Relaxed structures: Fm-3m CaF2(110) on Fd-3m Ca2Nb2O7(110)

4 cells of CaF2(110) on 1 of Ca2Nb2O7(110), with [1-10] along [1-10]; the film is strained by −4.0% and −4.0% in the plane and +3.7% along its normal. The learned potential PET-MAD placed the film on the substrate, for up to three pairs of terminations. DFT then relaxed up to 6 Å on each side of the interface, with the rest of the substrate held and the rest of the film rigid, and the same atoms of each slab alone.

The interface (60 Ca, 80 F, 20 Nb and 70 O atoms), relaxed in r2SCAN+rVV10:
230
Lattice="7.3645 0 0 0 10.415 0 0 0 51.84" pbc="T T F"
O 1.492 2.868 6.591
O 5.863 2.868 6.599
Nb 7.36 3.786 7.091
Ca 3.673 4.006 7.147
O 1.39 5.416 7.36
O 5.986 5.421 7.359
O 3.684 6.147 8.548
Ca 1.875 1.319 8.8
Ca 5.483 1.318 8.802
O 0 7.291 8.823
O 3.678 2.783 8.869
O 0.001 3.284 8.901
Nb 1.745 6.417 8.915
Nb 5.614 6.416 8.916
O 3.681 10.117 8.859
O 7.363 0.307 9.069
O 2.253 7.931 10.072
O 5.115 7.932 10.074
O 1.471 5.232 10.308
O 5.891 5.231 10.308
Nb 3.682 9.238 10.453
Ca 0.001 9.172 10.61
Nb 0 3.808 10.791
Ca 3.682 3.805 10.833
O 2.259 0.065 11.128
O 5.102 0.066 11.131
O 1.462 2.675 11.103
O 5.9 2.676 11.101
O 0 0.596 12.535
Nb 1.841 1.302 12.535
Nb 5.523 1.302 12.535
O 3.682 2.008 12.535
O 0 4.612 12.535
O 3.682 5.207 12.535
Ca 1.841 6.509 12.535
Ca 5.523 6.509 12.535
O 0 7.811 12.535
O 3.682 8.407 12.535
O 2.262 0 13.955
O 5.102 0 13.955
O 1.42 2.604 13.955
O 5.945 2.604 13.955
Nb 0 3.906 14.376
Ca 3.682 3.906 14.376
Ca 0 9.113 14.376
Nb 3.682 9.113 14.376
O 1.42 5.207 14.798
O 5.945 5.207 14.798
O 2.262 7.811 14.798
O 5.102 7.811 14.798
O 0 0 16.218
Ca 1.841 1.302 16.218
Ca 5.523 1.302 16.218
O 3.682 2.604 16.218
O 0 3.2 16.218
O 3.682 5.803 16.218
Nb 1.841 6.509 16.218
Nb 5.523 6.509 16.218
O 0 7.215 16.218
O 3.682 9.819 16.218
O 1.42 5.207 17.637
O 5.945 5.207 17.637
O 2.262 7.811 17.637
O 5.102 7.811 17.637
Nb 0 3.906 18.059
Ca 3.682 3.906 18.059
Ca 0 9.113 18.059
Nb 3.682 9.113 18.059
O 2.262 0 18.48
O 5.102 0 18.48
O 1.42 2.604 18.48
O 5.945 2.604 18.48
O 3.682 5.297 19.804
Ca 1.88 6.64 19.829
Ca 5.483 6.642 19.828
O 0.017 0.635 19.873
Nb 5.578 1.224 19.866
Nb 1.932 1.269 19.864
O 3.694 2.063 19.876
O 0.001 4.683 19.903
O 7.364 7.883 19.943
O 3.682 8.485 19.9
O 2.256 0.059 21.308
O 5.098 0.06 21.303
O 5.943 2.649 21.311
O 1.424 2.65 21.308
Ca 3.694 3.886 21.512
Nb 0.002 3.828 21.646
Ca 0.01 9.165 21.895
O 1.566 5.259 22.034
O 5.803 5.262 22.034
Nb 3.681 9.268 22.052
O 2.251 7.964 22.409
O 5.114 7.97 22.413
O 7.362 0.378 23.332
O 3.681 2.843 23.43
Ca 1.872 1.431 23.454
Ca 5.485 1.428 23.454
O 0.001 3.638 23.548
Nb 1.769 6.384 23.465
Nb 5.601 6.388 23.465
O 0.003 7.214 23.578
O 3.679 10.185 23.601
O 3.684 6.185 23.848
O 1.484 5.457 25.118
O 5.883 5.458 25.117
Ca 3.681 3.955 25.283
O 1.503 2.713 25.52
O 5.86 2.714 25.519
Nb -0.001 3.775 25.51
F 0 5.02 27.215
F 3.683 7.802 27.241
F 0 0.042 27.336
F 3.682 0.053 27.307
F 3.682 2.677 27.307
F 3.683 5.197 27.252
Ca 1.846 6.538 27.315
Ca 5.519 6.539 27.315
F 0 7.739 27.317
Ca 1.842 1.314 27.414
Ca 5.523 1.314 27.414
F 0 2.678 27.544
Ca 0 9.123 29.218
Ca 3.683 9.126 29.197
F 1.845 0.036 29.332
F 5.52 0.036 29.332
Ca 3.682 3.934 29.288
F 1.808 5.259 29.251
F 5.557 5.259 29.251
F 1.854 7.788 29.283
F 5.511 7.789 29.283
F 1.871 2.593 29.362
F 5.494 2.593 29.362
Ca 0 3.905 29.426
Ca 1.852 1.296 31.307
Ca 5.513 1.296 31.307
F 0 2.642 31.321
F 3.682 2.661 31.308
F 0 5.211 31.306
F 3.683 5.206 31.251
Ca 1.846 6.555 31.282
Ca 5.519 6.555 31.282
F 0 7.866 31.266
F 3.683 7.87 31.274
F 0 10.395 31.284
F 3.682 10.389 31.286
F 1.841 0.052 33.271
F 5.524 0.052 33.271
F 1.842 2.592 33.271
F 5.524 2.592 33.271
Ca 0 3.926 33.271
Ca 3.683 3.926 33.271
F 1.841 5.259 33.271
F 5.524 5.259 33.271
F 1.842 7.8 33.271
F 5.524 7.8 33.271
Ca 0 9.133 33.271
Ca 3.683 9.133 33.271
Ca 1.841 1.322 35.261
Ca 5.524 1.322 35.261
F 0 2.655 35.26
F 3.682 2.655 35.26
F 0 5.196 35.261
F 3.683 5.196 35.261
Ca 1.841 6.53 35.261
Ca 5.524 6.53 35.261
F 0 7.863 35.26
F 3.682 7.863 35.26
F 0 10.404 35.261
F 3.683 10.404 35.261
F 1.841 0.052 37.249
F 5.524 0.052 37.249
F 1.842 2.592 37.25
F 5.524 2.592 37.25
Ca 0 3.926 37.25
Ca 3.683 3.926 37.25
F 1.841 5.259 37.249
F 5.524 5.259 37.249
F 1.842 7.8 37.25
F 5.524 7.8 37.25
Ca 0 9.133 37.25
Ca 3.683 9.133 37.25
Ca 1.841 1.322 39.239
Ca 5.524 1.322 39.239
F 0 2.655 39.239
F 3.682 2.655 39.239
F 0 5.196 39.239
F 3.683 5.196 39.239
Ca 1.841 6.53 39.239
Ca 5.524 6.53 39.239
F 0 7.863 39.239
F 3.682 7.863 39.239
F 0 10.404 39.239
F 3.683 10.404 39.239
F 1.842 0.055 41.235
F 5.524 0.055 41.235
F 1.842 2.588 41.236
F 5.524 2.588 41.236
Ca 0.001 3.925 41.209
Ca 3.683 3.925 41.209
F 1.842 5.262 41.235
F 5.524 5.262 41.235
F 1.842 7.795 41.236
F 5.524 7.795 41.236
Ca 0.001 9.133 41.209
Ca 3.683 9.133 41.209
F 0.001 2.651 43.195
F 3.684 2.651 43.195
F 0.002 5.198 43.195
F 3.684 5.198 43.195
F 0.001 7.859 43.195
F 3.684 7.859 43.195
F 0.002 10.406 43.195
F 3.684 10.406 43.195
Ca 1.843 1.321 43.288
Ca 5.525 1.321 43.288
Ca 1.843 6.528 43.288
Ca 5.525 6.528 43.288
Ca 0.004 3.923 45.053
Ca 3.686 3.923 45.053
Ca 0.004 9.131 45.053
Ca 3.686 9.131 45.053
F 1.845 0.003 45.232
F 5.528 0.003 45.232
F 1.845 2.635 45.239
F 5.527 2.635 45.239
F 1.845 5.211 45.232
F 5.528 5.211 45.232
F 1.845 7.843 45.239
F 5.527 7.843 45.239

The strained slab of Fm-3m CaF2(110) alone (40 Ca and 80 F atoms), relaxed in r2SCAN+rVV10:
120
Lattice="7.3645 0 0 0 10.415 0 0 0 32" pbc="T T F"
F 0.001 0.045 7.042
F 3.684 0.047 7.042
F 0.001 2.626 7.043
F 3.684 2.624 7.044
F 0.001 5.252 7.042
F 3.684 5.254 7.042
F 0.001 7.833 7.043
F 3.684 7.831 7.044
Ca 1.842 1.336 7.208
Ca 5.525 1.336 7.208
Ca 1.842 6.543 7.208
Ca 5.525 6.543 7.208
Ca 0.001 3.939 8.982
Ca 3.683 3.94 8.981
Ca 0.001 9.147 8.982
Ca 3.683 9.147 8.981
F 1.842 0.061 9.07
F 5.524 0.061 9.07
F 1.842 2.61 9.07
F 5.524 2.61 9.07
F 1.842 5.269 9.069
F 5.524 5.269 9.07
F 1.842 7.818 9.07
F 5.525 7.818 9.07
F 0.001 0.001 11.025
F 3.683 0.001 11.026
F 0.001 2.671 11.026
F 3.683 2.671 11.026
F 0.001 5.209 11.026
F 3.683 5.208 11.025
F 0.001 7.879 11.026
F 3.683 7.879 11.025
Ca 1.842 1.336 11.054
Ca 5.524 1.336 11.054
Ca 1.842 6.544 11.054
Ca 5.524 6.544 11.054
F 1.841 0.066 13.017
F 5.523 0.066 13.017
F 1.841 2.607 13.017
F 5.524 2.607 13.017
Ca 0 3.94 13.017
Ca 3.682 3.94 13.017
F 1.841 5.273 13.017
F 5.523 5.273 13.017
F 1.841 7.814 13.017
F 5.524 7.814 13.017
Ca 0 9.148 13.017
Ca 3.682 9.148 13.017
F 0 0.003 15.006
F 3.683 0.003 15.006
Ca 1.841 1.336 15.006
Ca 5.524 1.336 15.006
F 0 2.669 15.006
F 3.682 2.669 15.006
F 0 5.21 15.006
F 3.683 5.21 15.006
Ca 1.841 6.544 15.006
Ca 5.524 6.544 15.006
F 0 7.877 15.006
F 3.682 7.877 15.006
F 1.841 0.066 16.995
F 5.523 0.066 16.995
F 1.841 2.607 16.995
F 5.524 2.607 16.995
Ca 0 3.94 16.995
Ca 3.682 3.94 16.995
F 1.841 5.273 16.995
F 5.523 5.273 16.995
F 1.841 7.814 16.995
F 5.524 7.814 16.995
Ca 0 9.148 16.995
Ca 3.682 9.148 16.995
F 0 0.003 18.984
F 3.683 0.003 18.984
Ca 1.841 1.336 18.984
Ca 5.524 1.336 18.984
F 0 2.669 18.984
F 3.682 2.669 18.984
F 0 5.21 18.984
F 3.683 5.21 18.984
Ca 1.841 6.544 18.984
Ca 5.524 6.544 18.984
F 0 7.877 18.984
F 3.682 7.877 18.984
F 1.842 0.069 20.981
F 5.524 0.069 20.981
F 1.842 2.602 20.982
F 5.524 2.602 20.982
Ca 0.001 3.939 20.955
Ca 3.683 3.939 20.955
F 1.842 5.276 20.981
F 5.524 5.276 20.981
F 1.842 7.809 20.982
F 5.524 7.809 20.982
Ca 0.001 9.147 20.955
Ca 3.683 9.147 20.955
F 0.002 0.005 22.941
F 3.684 0.005 22.941
F 0.001 2.665 22.941
F 3.684 2.665 22.941
F 0.002 5.212 22.941
F 3.684 5.212 22.941
F 0.001 7.873 22.941
F 3.684 7.873 22.941
Ca 1.843 1.335 23.033
Ca 5.525 1.335 23.033
Ca 1.843 6.542 23.033
Ca 5.525 6.542 23.033
Ca 0.004 3.937 24.799
Ca 3.686 3.937 24.799
Ca 0.004 9.145 24.799
Ca 3.686 9.145 24.799
F 1.845 0.017 24.977
F 5.527 0.017 24.977
F 1.845 2.649 24.985
F 5.527 2.649 24.985
F 1.845 5.225 24.977
F 5.527 5.225 24.977
F 1.845 7.857 24.985
F 5.527 7.857 24.985
